Trigonal Mg2VBr6 from first principles

The formula and the starting structure were drawn at random, so another structure may well be more stable.

Method
VASP relaxed the cell in r2SCAN, with PBE PAW potentials (Mg, V_sv, Br), a 500 eV cutoff, Gaussian smearing of 0.02 eV. A copy was also relaxed with PBEsol (VASP) and the machine-learned potential MACE-MPA-0+D3(BJ).

Computing times, on virtual CPUs of a shared server
Method | k-points | One run
r2SCAN (VASP) | 5×5×5 | not given
r2SCAN (GPAW) | 5×5×5 | 7 min on 8 CPUs
PBEsol (VASP) | 5×5×5 | not given
LAK (VASP) | 5×5×5 | not given
HSE06 (VASP) | 3×3×3 | not given
MACE-MPA-0+D3(BJ) | n/a | under 1 s on 1 CPU
One run is the wall time to compute the 9-atom cell from scratch, at fixed geometry with those k-points, plus any analysis of its bands, orbitals and charges, which differs between methods.

r2SCAN often misses the gap of magnetic compounds like this one. The formation energy's elemental references include the Br2 molecule. The spins were started parallel, and another order may lie lower.

Properties
Property | r2SCAN | PBEsol | MACE-MPA-0+D3(BJ)
Formation energy (eV/atom) | −1.614 | −1.326 | −1.459
Bulk modulus (GPa) | n/a | 45 | 43
Shear modulus (GPa) | n/a | 23 | 25

Stability
At 0 K, PBEsol finds no imaginary vibration at the zone centre.

Structure
The crystal is trigonal (P-31m). Its primitive cell in JSON:
{"lattice_angstrom": [[6.6197, 0.0, 0.0], [-3.3099, 5.7329, 0.0], [0.0, 0.0, 6.0188]], "species": ["Mg", "Mg", "V", "Br", "Br", "Br", "Br", "Br", "Br"], "fractional": [[0.6667, 0.3333, 0.5], [0.3333, 0.6667, 0.5], [0.0, 0.0, 0.0], [0.0, 0.3366, 0.2489], [0.0, 0.6634, 0.7511], [0.6634, 0.0, 0.7511], [0.6634, 0.6634, 0.2489], [0.3366, 0.3366, 0.7511], [0.3366, 0.0, 0.2489]]}

Mg has 6 Br at 2.67 Å; V has 6 Br at 2.69 Å.